Relaxed structures from a DFT study of a vacancy of C next to interstitial H in SiC (F-43m)

They can include metastable forms and reference structures, such as a clean host or a free molecule. Learned potentials proposed many of the starting structures, and made any amorphous part.

A periodic cell (C127HSi128, charge +1), relaxed in HSE06:
256
Lattice="-8.6979 8.6979 8.6979 8.6979 -8.6979 8.6979 8.6979 8.6979 -8.6979" pbc="T T T"
C 7.608 7.623 -7.61
Si 8.695 6.53 -6.52
Si 6.54 8.709 -6.513
C 7.611 5.442 -5.434
C 11.948 5.445 -5.444
C 5.442 7.625 -5.437
C 7.59 9.776 -5.38
C 5.426 11.94 -5.38
Si 8.697 4.351 -4.348
Si 6.527 6.529 -4.345
Si 4.352 8.702 -4.341
Si 8.697 8.694 -4.32
Si 6.508 10.857 -4.293
Si 4.344 13.047 -4.32
C 7.61 3.262 -3.261
C 5.436 5.438 -3.264
C 9.786 5.439 -3.26
C 3.262 7.611 -3.263
C 7.609 7.605 -3.244
C 5.424 9.774 -3.228
C 3.256 11.959 -3.244
Si 4.346 2.175 -2.176
Si 8.698 2.175 -2.175
Si 6.523 4.349 -2.175
Si 10.875 4.349 -2.176
Si 4.351 6.525 -2.176
Si 8.7 6.518 -2.164
Si 2.175 8.7 -2.177
Si 6.521 8.689 -2.154
Si 4.34 10.871 -2.154
Si 2.168 13.05 -2.164
C 3.245 1.096 -1.083
C 7.61 1.093 -1.083
C 11.964 1.094 -1.095
C 5.431 3.262 -1.089
C 9.79 3.262 -1.089
C 14.11 3.271 -1.145
C 3.256 5.43 -1.095
C 7.61 5.431 -1.083
C 5.43 7.601 -1.077
C 3.252 9.78 -1.077
C 7.611 9.78 -1.074
C 5.43 11.961 -1.074
Si 15.161 2.115 -0.194
Si 4.337 0.012 0.004
Si 8.699 0.009 0.005
Si 2.159 2.188 0.003
Si 6.521 2.178 0.001
Si 10.875 2.178 -0.001
Si 4.345 4.346 -0.001
Si 8.7 4.346 0.001
Si 2.162 6.511 -0.017
Si 6.522 6.515 0.005
Si 4.338 8.687 0.003
Si 8.703 8.69 0.006
Si 2.165 10.871 0.005
Si 6.519 10.869 0.007
Si 4.34 13.053 0.006
C 3.229 -1.054 1.091
C 7.609 -1.078 1.088
C 11.981 -1.065 1.087
C 5.429 1.095 1.087
C 9.791 1.095 1.088
C 14.192 1.145 1.077
C 0.996 1.178 1.098
C 3.249 3.264 1.088
C 7.61 3.262 1.087
C 11.971 3.26 1.088
C 1.029 5.379 1.077
C 5.43 5.429 1.088
C 9.792 5.429 1.087
C -1.086 7.599 1.088
C 3.239 7.589 1.087
C 7.611 7.602 1.088
C 1.079 9.78 1.088
C 5.427 9.776 1.088
C -1.088 11.96 1.087
C 3.253 11.961 1.088
C 1.079 14.142 1.087
Si 4.33 -2.155 2.172
Si 8.701 -2.165 2.169
Si 13.059 -2.166 2.173
Si 2.132 0.043 2.184
Si 6.519 0.009 2.171
Si 10.88 0.012 2.173
Si 4.342 2.178 2.178
Si 8.699 2.18 2.174
Si 13.058 2.192 2.185
Si 2.163 4.332 2.185
Si 6.521 4.344 2.174
Si 10.878 4.346 2.178
Si -0.017 6.512 2.185
Si 4.34 6.512 2.173
Si 8.701 6.515 2.171
Si -2.172 8.692 2.177
Si 2.162 8.69 2.173
Si 6.52 8.689 2.169
Si -0.006 10.871 2.174
Si 4.34 10.869 2.169
Si -2.17 13.049 2.174
Si 2.165 13.051 2.171
Si -0.092 2.267 2.306
Si -2.083 4.258 2.306
C 11.968 -3.255 3.254
C 1.075 -1.073 3.267
C 5.427 -1.076 3.254
C 9.791 -1.078 3.254
C 3.248 1.1 3.267
C 7.609 1.095 3.257
C 11.973 1.093 3.261
C 1.097 3.282 3.318
C 5.431 3.262 3.264
C 9.79 3.263 3.264
C -1.067 5.446 3.318
C 3.248 5.431 3.261
C 7.611 5.429 3.257
C -3.25 7.597 3.267
C 1.081 7.597 3.261
C 5.429 7.602 3.254
C 9.794 7.6 3.254
C -1.088 9.78 3.264
C 3.252 9.779 3.254
C 7.611 9.779 3.251
C -3.255 11.959 3.257
C 1.079 11.961 3.257
C 5.43 11.961 3.251
Si 2.17 -2.167 4.349
Si 6.518 -2.164 4.33
Si 10.88 -2.166 4.334
Si 4.342 0.005 4.349
Si 8.7 0.012 4.337
Si 6.52 6.512 4.337
Si -4.345 8.691 4.349
Si 4.34 8.69 4.334
Si 8.703 8.688 4.33
Si 2.163 10.87 4.337
Si 6.519 10.869 4.326
Si -4.338 13.05 4.337
Si 4.339 13.052 4.33
Si 2.178 2.175 4.378
Si 6.521 2.176 4.35
Si 10.877 2.179 4.353
Si 4.344 4.345 4.353
Si 8.699 4.349 4.35
Si 0.015 4.365 4.405
Si -2.174 6.528 4.378
Si 2.171 6.52 4.356
Si -0.005 8.693 4.353
Si -2.174 10.871 4.35
C 5.428 -3.254 5.412
C 9.79 -3.256 5.415
C 3.261 -1.086 5.438
C 7.607 -1.076 5.415
C 5.434 1.086 5.438
C 9.787 1.088 5.434
C 7.61 3.262 5.437
C 5.434 5.436 5.434
C 9.787 5.438 5.438
C -5.436 7.611 5.438
C 3.261 7.611 5.435
C 7.614 7.6 5.415
C -3.264 9.783 5.438
C 1.086 9.784 5.434
C 5.431 9.78 5.415
C 3.25 11.963 5.415
C 1.089 1.086 5.455
C -1.088 3.262 5.462
C 3.267 3.263 5.454
C -3.264 5.438 5.455
C 1.098 5.448 5.47
C -1.086 7.617 5.454
Si 6.515 -4.34 6.471
Si 10.898 -4.34 6.479
Si 4.35 -2.176 6.52
Si 8.706 -2.148 6.479
Si 2.179 -0.004 6.535
Si 6.523 -0.002 6.522
Si 0.002 2.172 6.544
Si 4.354 2.172 6.534
Si 8.697 2.175 6.523
Si 6.523 4.349 6.523
Si -2.178 4.352 6.544
Si 2.183 4.351 6.544
Si -4.354 6.528 6.535
Si 0.001 6.533 6.544
Si 4.348 6.522 6.521
Si 8.697 6.526 6.522
Si -2.177 8.704 6.534
Si 2.172 8.697 6.521
Si 6.515 8.672 6.479
Si 4.322 10.864 6.479
C 9.809 -5.445 7.553
C 3.277 -3.27 7.615
C 7.601 -3.237 7.553
C 1.095 -1.096 7.619
C 5.445 -1.103 7.615
C 9.778 -1.092 7.603
C 3.27 1.08 7.619
C 7.611 1.083 7.609
C 1.093 3.261 7.624
C 5.442 3.262 7.615
C 9.779 3.262 7.615
C -5.445 5.445 7.619
C -1.088 5.442 7.624
C 3.271 5.442 7.621
C 7.61 5.441 7.609
C -3.27 7.62 7.619
C 1.092 7.621 7.621
C 5.442 7.616 7.603
C 7.619 9.761 7.553
Si 8.758 -4.289 8.504
Si 8.684 -8.682 8.701
Si 4.364 -4.362 8.701
Si 2.186 -2.185 8.702
Si 6.536 -2.189 8.701
Si 4.36 -0.012 8.702
Si 8.694 -0.003 8.697
Si 2.183 2.169 8.704
Si 6.527 2.173 8.699
Si 0.003 4.353 8.704
Si 4.357 4.351 8.703
Si 8.694 4.351 8.699
Si -6.535 6.536 8.702
Si -2.18 6.532 8.704
Si 2.185 6.535 8.701
Si 6.527 6.527 8.697
Si 4.361 8.711 8.681
H 7.61 -5.436 8.775
C 5.526 -3.352 9.796
C 3.294 -1.12 9.789
C 1.099 1.075 9.787
C 5.444 1.08 9.785
C -1.088 3.262 9.787
C 3.27 3.261 9.786
C -3.275 5.449 9.787
C 1.096 5.446 9.786
C 5.443 5.442 9.786
Si 4.391 -2.217 10.882
Si 2.193 -0.019 10.869
Si 0.005 2.169 10.866
Si 4.358 2.171 10.869
Si -2.18 4.355 10.866
Si 2.183 4.353 10.867
C 1.093 3.261 11.949
C -1.088 5.443 11.949
C 3.275 -3.274 11.965
C 3.273 1.079 11.952
Si 2.181 -2.178 13.047
Si 2.184 2.17 13.028
Si 0.004 4.353 13.024
C 1.095 1.08 14.11
C -1.088 3.262 14.11
C 3.273 3.259 14.113
Si 2.172 0.002 15.218
Si 0.008 2.166 15.169
C 1.078 -1.071 16.312

A periodic cell (C127HSi128, net moment 1 μB), relaxed in HSE06:
256
Lattice="-8.6979 8.6979 8.6979 8.6979 -8.6979 8.6979 8.6979 8.6979 -8.6979" pbc="T T T"
Si 6.506 8.652 -6.506
C 5.424 7.579 -5.424
C 9.784 7.599 -5.436
C 7.586 9.741 -5.429
Si 8.691 8.682 -4.351
Si 6.523 10.865 -4.358
Si 4.346 4.346 -4.347
Si 8.703 4.344 -4.341
Si 6.522 6.507 -4.341
Si 10.874 6.517 -4.346
Si 4.349 8.691 -4.349
C 3.259 3.263 -3.259
C 7.612 3.261 -3.255
C 5.434 5.428 -3.255
C 9.792 5.429 -3.254
C 3.261 7.611 -3.261
C 7.61 7.597 -3.258
C 5.436 9.783 -3.267
C 3.263 11.961 -3.264
C 11.994 3.259 -3.226
Si 4.344 2.176 -2.169
Si 8.702 2.177 -2.166
Si 6.522 4.345 -2.168
Si 10.886 4.347 -2.162
Si 2.176 4.358 -2.177
Si 4.351 6.525 -2.175
Si 8.7 6.517 -2.171
Si 2.179 8.709 -2.18
Si 6.525 8.695 -2.178
Si 4.353 10.874 -2.179
Si 2.176 13.044 -2.176
Si 13.099 2.172 -2.121
C 7.611 1.093 -1.079
C 11.974 1.086 -1.074
C 1.087 3.269 -1.088
C 5.432 3.261 -1.082
C 9.792 3.262 -1.08
C 3.262 5.444 -1.087
C 7.611 5.433 -1.083
C 1.093 7.631 -1.093
C 5.437 7.613 -1.088
C 3.267 9.791 -1.09
C 1.088 11.958 -1.089
C 3.267 14.126 -1.088
C 1.098 16.277 -1.099
Si 0.054 4.461 -0.055
Si 4.345 -0.003 0.002
Si 8.699 0 0.001
Si 2.165 2.167 0.001
Si 6.521 2.176 0.005
Si 10.881 2.175 0.006
Si 8.7 4.349 0.003
Si 4.343 4.351 0.001
Si 6.522 6.524 0.001
Si 2.193 6.557 -0.007
Si 0.002 8.711 -0.002
Si 4.358 8.708 -0.001
Si 2.179 10.875 0
Si 0 13.042 -0.001
Si 2.181 15.205 0
Si 0.016 17.35 -0.017
C 7.61 -1.087 1.088
C 1.093 1.043 1.063
C 14.127 1.043 1.112
C 5.431 1.087 1.088
C 9.789 1.087 1.087
C 3.25 3.261 1.082
C 7.61 3.264 1.088
C 11.97 3.261 1.093
H -1.088 4.18 1.088
C 5.432 5.438 1.087
C 9.788 5.438 1.088
C 1.115 5.491 1.082
C -1.088 7.627 1.088
C 3.274 7.631 1.088
C 7.61 7.611 1.088
C 1.091 9.792 1.089
C 5.443 9.791 1.089
C -1.088 11.957 1.087
C 3.268 11.958 1.09
C 1.091 14.123 1.09
C -1.088 16.288 1.087
Si -0.131 2.077 2.045
Si 8.697 -2.174 2.175
Si 2.171 -0.016 2.168
Si 6.521 0 2.174
Si 10.875 -0.003 2.173
Si 4.339 2.175 2.169
Si 8.699 2.176 2.17
Si 13.055 2.167 2.174
Si 6.52 4.349 2.172
Si 2.149 4.351 2.151
Si 10.877 4.351 2.174
Si -2.23 4.462 2.23
Si 0.002 6.549 2.177
Si 4.344 6.526 2.174
Si 8.698 6.523 2.174
Si -2.178 8.711 2.177
Si 2.181 8.71 2.179
Si 6.523 8.698 2.177
Si 0.005 10.875 2.18
Si 4.356 10.875 2.179
Si -2.176 13.042 2.176
Si 2.181 13.042 2.181
Si 0.001 15.207 2.176
C 3.246 1.086 3.249
C 0.986 3.258 3.161
C 3.268 -3.269 3.27
C 7.61 -3.26 3.266
C 5.433 -1.088 3.263
C 9.785 -1.085 3.26
C 7.609 1.093 3.254
C 11.964 1.085 3.261
C -3.263 3.269 3.262
C 5.428 3.262 3.255
C 9.788 3.261 3.257
C 3.245 5.432 3.252
C 7.609 5.433 3.258
C -1.093 5.491 3.291
C -3.269 7.631 3.268
C 1.091 7.626 3.266
C 5.434 7.61 3.265
C -1.086 9.792 3.267
C 3.271 9.791 3.271
C 7.609 9.785 3.267
C -3.264 11.958 3.264
C 1.099 11.957 3.275
C -1.086 14.123 3.266
Si 10.873 -2.173 4.347
Si 4.339 0.003 4.344
Si 8.698 0.011 4.34
Si 2.121 2.172 4.297
Si 6.518 2.177 4.341
Si 10.876 2.176 4.344
Si 4.334 4.347 4.337
Si 8.698 4.345 4.343
Si -0.024 4.351 4.325
Si 2.17 6.525 4.346
Si 6.52 6.517 4.346
Si 4.361 -4.351 4.363
Si 8.697 -4.347 4.354
Si 6.524 -2.172 4.354
Si -4.352 4.358 4.352
Si -2.183 6.557 4.369
Si -4.355 8.709 4.355
Si 0.004 8.71 4.357
Si 4.354 8.701 4.358
Si 8.695 8.695 4.353
Si -2.176 10.875 4.354
Si 2.194 10.875 4.37
C 7.616 -5.437 5.448
C 9.785 -3.254 5.436
C 3.26 -1.088 5.436
C 7.609 -1.067 5.423
C 1.073 1.086 5.421
C 5.427 1.093 5.426
C 9.787 1.094 5.43
C -1.094 3.261 5.425
C 3.226 3.259 5.401
C 7.608 3.261 5.43
C -3.263 5.444 5.437
C 1.077 5.432 5.421
C 5.427 5.429 5.429
C 9.786 5.428 5.43
C -5.437 7.611 5.437
C -1.087 7.631 5.449
C 3.262 7.61 5.437
C 7.61 7.597 5.433
C -3.265 9.791 5.443
C 1.095 9.791 5.447
C 5.445 -3.266 5.452
C 5.449 9.784 5.452
Si 8.697 -6.531 6.533
Si 6.546 -4.347 6.548
Si 4.352 -2.173 6.527
Si 8.705 -2.141 6.504
Si 2.168 0.003 6.514
Si 6.518 0.012 6.516
Si -0.006 2.175 6.514
Si 4.328 2.177 6.503
Si 8.698 2.178 6.518
Si 2.161 4.347 6.51
Si 6.517 4.344 6.516
Si -2.175 4.351 6.519
Si -4.351 6.525 6.526
Si -0.002 6.526 6.519
Si 4.346 6.517 6.521
Si 8.698 6.507 6.516
Si -6.525 8.691 6.524
Si -2.176 8.709 6.533
Si 2.183 8.701 6.529
Si 6.529 8.682 6.526
C 3.277 -3.266 7.621
C 7.615 -3.207 7.582
C 1.088 -1.088 7.608
C 5.431 -1.072 7.607
C -1.087 1.087 7.606
C 3.251 1.093 7.602
C 7.608 1.094 7.606
C -3.257 3.261 7.607
C 1.079 3.262 7.604
C 5.423 3.259 7.598
C -1.088 5.438 7.607
C 3.254 5.429 7.603
C 7.608 5.426 7.607
C -3.263 7.613 7.613
C 1.089 7.61 7.61
C 5.436 7.599 7.611
C 7.634 9.741 7.604
C -5.442 9.783 7.612
C 5.536 -5.44 7.712
Si 4.373 -4.347 8.722
Si 2.178 -2.172 8.699
Si 6.52 -2.149 8.696
Si -0.001 0 8.696
Si 4.341 0.012 8.694
Si -2.171 2.176 8.696
Si 2.166 2.177 8.694
Si 6.517 2.178 8.692
Si -4.343 4.345 8.697
Si -0.004 4.349 8.695
Si 4.341 4.344 8.692
Si -2.175 6.524 8.698
Si 2.17 6.517 8.696
Si 6.521 6.509 8.696
Si 4.351 8.682 8.704
Si 6.653 -6.621 8.828
C 5.406 -3.207 9.791
C 3.248 -1.067 9.785
C 1.079 1.093 9.784
C 5.431 1.094 9.784
C -1.088 3.263 9.785
C 3.254 3.261 9.783
C -3.258 5.433 9.786
C 1.082 5.433 9.785
C 5.431 5.426 9.783
C -5.433 7.597 9.785
C 3.257 7.597 9.786
Si 4.328 -2.141 10.88
Si 2.164 0.011 10.874
Si -0.005 2.176 10.875
Si 4.343 2.177 10.873
Si -2.172 4.349 10.876
Si 2.167 4.345 10.873
Si -4.346 6.517 10.875
Si 4.341 6.507 10.873
C 3.26 -3.254 11.96
C 1.085 -1.085 11.961
C 3.255 1.094 11.963
C -3.255 3.262 11.967
C 1.081 3.261 11.964
C 3.255 5.428 11.961
Si 2.171 -2.173 13.048
Si -2.17 2.175 13.056
Si 2.169 2.176 13.052
C 1.086 1.085 14.139

A periodic cell (C127HSi128, charge +1), relaxed in DD-r2SCAN (15.3% exact exchange):
256
Lattice="-8.6886 8.6886 8.6886 8.6886 -8.6886 8.6886 8.6886 8.6886 -8.6886" pbc="T T T"
Si 8.685 6.522 -6.514
Si 6.533 8.7 -6.506
C 7.602 5.435 -5.429
C 11.935 5.439 -5.438
C 5.435 7.616 -5.432
C 7.581 9.764 -5.373
C 5.419 11.926 -5.373
Si 8.687 4.346 -4.343
Si 6.519 6.521 -4.341
Si 4.347 8.692 -4.337
Si 8.687 8.684 -4.316
Si 6.5 10.845 -4.288
Si 4.338 13.033 -4.316
C 7.601 3.258 -3.258
C 5.43 5.432 -3.261
C 9.775 5.432 -3.257
C 7.6 7.597 -3.24
C 5.418 9.763 -3.225
C 3.251 11.946 -3.24
Si 4.341 2.172 -2.174
Si 8.687 2.172 -2.173
Si 6.515 4.344 -2.173
Si 10.862 4.344 -2.174
Si 4.345 6.517 -2.175
Si 8.69 6.511 -2.162
Si 6.514 8.68 -2.152
Si 4.334 10.859 -2.152
Si 2.165 13.035 -2.162
C 3.241 1.095 -1.083
C 7.601 1.092 -1.082
C 5.424 3.259 -1.088
C 9.778 3.258 -1.088
C 14.094 3.267 -1.144
C 3.252 5.424 -1.094
C 7.601 5.425 -1.082
C 5.424 7.593 -1.076
C 9.781 7.594 -1.078
C 3.247 9.769 -1.076
C 7.602 9.769 -1.073
C 5.423 11.948 -1.073
C 3.248 14.127 -1.078
Si 15.145 2.113 -0.194
Si 4.331 0.011 0.003
Si 8.689 0.009 0.004
Si 2.156 2.186 0.003
Si 6.513 2.176 0.001
Si 10.863 2.176 -0.001
Si 4.34 4.341 -0.001
Si 8.69 4.341 0.001
Si 2.159 6.505 -0.018
Si 6.514 6.508 0.004
Si 4.332 8.678 0.002
Si 8.693 8.68 0.006
Si 2.162 10.859 0.004
Si 6.512 10.857 0.006
Si 4.335 13.038 0.006
C 3.225 -1.055 1.089
C 7.6 -1.077 1.087
C 11.967 -1.064 1.086
C 16.288 -1.074 1.087
C 5.422 1.094 1.086
C 9.779 1.094 1.086
C 14.176 1.144 1.075
C 0.997 1.174 1.096
C 3.245 3.26 1.087
C 7.601 3.258 1.086
C 11.958 3.256 1.087
C 1.027 5.372 1.075
C 5.423 5.423 1.086
C 9.781 5.423 1.086
C -1.085 7.59 1.087
C 3.235 7.581 1.086
C 7.602 7.594 1.087
C 1.077 9.769 1.086
C 5.42 9.766 1.087
C -1.087 11.947 1.086
C 3.248 11.948 1.087
C 1.077 14.126 1.086
Si 4.325 -2.154 2.169
Si 8.691 -2.163 2.166
Si 13.044 -2.164 2.17
Si 2.13 0.041 2.182
Si 6.512 0.009 2.169
Si 10.868 0.012 2.17
Si 4.337 2.175 2.175
Si 8.689 2.177 2.172
Si 13.043 2.189 2.182
Si 2.16 4.327 2.182
Si 6.513 4.339 2.172
Si 10.866 4.341 2.175
Si -0.018 6.505 2.182
Si 4.335 6.504 2.17
Si 8.691 6.507 2.169
Si -2.171 8.682 2.175
Si 2.159 8.68 2.17
Si 6.512 8.68 2.166
Si -0.006 10.859 2.172
Si 4.334 10.857 2.166
Si -2.168 13.035 2.172
Si 2.162 13.036 2.169
Si -0.09 2.26 2.306
Si -2.085 4.256 2.306
C 9.78 -1.077 3.25
C 5.423 7.593 3.25
C 3.248 9.768 3.25
C 7.602 9.768 3.248
C 5.423 11.947 3.248
C 1.073 -1.073 3.263
C 5.421 -1.075 3.251
C 3.244 1.098 3.263
C 7.6 1.093 3.254
C 11.959 1.092 3.257
C 1.095 3.278 3.315
C 5.424 3.258 3.26
C 9.779 3.259 3.26
C -1.067 5.441 3.315
C 3.243 5.424 3.257
C 7.602 5.423 3.254
C -3.247 7.589 3.263
C 1.079 7.589 3.257
C 9.782 7.591 3.251
C -1.088 9.769 3.26
C -3.252 11.946 3.254
C 1.078 11.948 3.254
Si 2.167 -2.166 4.344
Si 6.51 -2.162 4.325
Si 10.868 -2.164 4.329
Si 4.337 0.004 4.344
Si 8.69 0.011 4.332
Si 6.514 2.173 4.345
Si 10.864 2.176 4.348
Si 4.338 4.34 4.348
Si 8.689 4.344 4.345
Si 6.512 6.505 4.332
Si -4.341 8.682 4.344
Si -0.005 8.684 4.348
Si 4.335 8.68 4.329
Si 8.692 8.679 4.325
Si -2.173 10.859 4.345
Si 2.16 10.858 4.332
Si 6.511 10.857 4.321
Si 4.333 13.038 4.325
Si 2.176 2.172 4.373
Si 0.014 4.36 4.4
Si -2.173 6.521 4.373
Si 2.167 6.513 4.351
C 5.421 -3.251 5.406
C 9.779 -3.253 5.409
C 3.257 -1.086 5.432
C 7.598 -1.075 5.409
C 11.946 -1.086 5.429
C 1.087 1.084 5.449
C 5.427 1.085 5.432
C 9.775 1.087 5.428
C 3.263 3.259 5.448
C 7.601 3.258 5.43
C -3.261 5.432 5.449
C 5.427 5.43 5.428
C 9.775 5.432 5.432
C -5.431 7.602 5.432
C -1.086 7.608 5.448
C 3.256 7.602 5.429
C 7.604 7.591 5.409
C -3.261 9.773 5.432
C 1.084 9.773 5.428
C 5.424 9.769 5.409
C 3.246 11.95 5.409
C -1.087 3.258 5.456
C 1.096 5.442 5.464
Si 6.507 -4.336 6.463
Si 10.886 -4.336 6.472
Si 4.345 -2.174 6.513
Si 8.696 -2.146 6.472
Si 2.176 -0.005 6.528
Si 6.516 -0.002 6.514
Si 10.86 0.002 6.514
Si 0.002 2.169 6.537
Si 4.349 2.17 6.526
Si 8.687 2.172 6.516
Si -2.176 4.347 6.537
Si 2.18 4.346 6.536
Si 6.516 4.344 6.516
Si -4.35 6.521 6.528
Si 0 6.525 6.536
Si 4.342 6.514 6.514
Si 8.687 6.519 6.514
Si -2.176 8.694 6.526
Si 2.169 8.688 6.514
Si 6.507 8.662 6.472
Si 4.317 10.853 6.472
C 9.797 -5.439 7.544
C 7.593 -3.234 7.544
C 7.61 9.751 7.544
C 3.273 -3.267 7.606
C 5.438 -1.102 7.606
C 9.767 -1.091 7.594
C 3.266 1.078 7.611
C 7.602 1.081 7.601
C 1.091 3.257 7.615
C 5.435 3.258 7.606
C 9.768 3.258 7.606
C -1.088 5.436 7.615
C 3.267 5.436 7.612
C 7.601 5.435 7.601
C -3.267 7.611 7.611
C 1.09 7.612 7.612
C 5.435 7.608 7.595
C 3.262 9.781 7.595
Si 8.746 -4.285 8.494
Si 8.674 -8.674 8.691
Si 4.358 -4.358 8.691
Si 2.183 -2.183 8.692
Si 6.529 -2.187 8.691
Si 4.354 -0.012 8.692
Si 8.684 -0.003 8.688
Si 2.18 2.167 8.694
Si 6.519 2.17 8.689
Si 0.003 4.348 8.695
Si 4.352 4.346 8.693
Si 8.684 4.346 8.689
Si -6.529 6.528 8.692
Si -2.179 6.525 8.694
Si 2.182 6.527 8.691
Si 6.519 6.52 8.688
Si 4.355 8.7 8.671
H 7.602 -5.43 8.761
C 5.517 -3.346 9.784
C 3.289 -1.118 9.778
C 1.097 1.074 9.776
C 5.437 1.079 9.775
C -1.087 3.258 9.776
C 3.266 3.257 9.775
C -3.272 5.443 9.776
C 1.094 5.439 9.775
C 5.437 5.436 9.775
Si 4.384 -2.213 10.871
Si 2.189 -0.018 10.858
Si 0.004 2.167 10.854
Si 4.352 2.169 10.857
Si -2.179 4.35 10.854
Si 2.18 4.348 10.855
C 3.268 1.077 11.939
C 1.091 3.258 11.936
C -1.088 5.437 11.936
C 3.266 5.437 11.938
C 3.27 -3.27 11.952
Si 2.177 -2.176 13.032
Si 2.181 2.167 13.013
Si 0.003 4.349 13.01
Si 4.354 4.347 13.02
C 1.093 1.078 14.095
C -1.087 3.258 14.095
C 3.268 3.255 14.098
Si 2.169 0.002 15.201
Si 0.008 2.164 15.151
C 1.076 -1.07 16.295
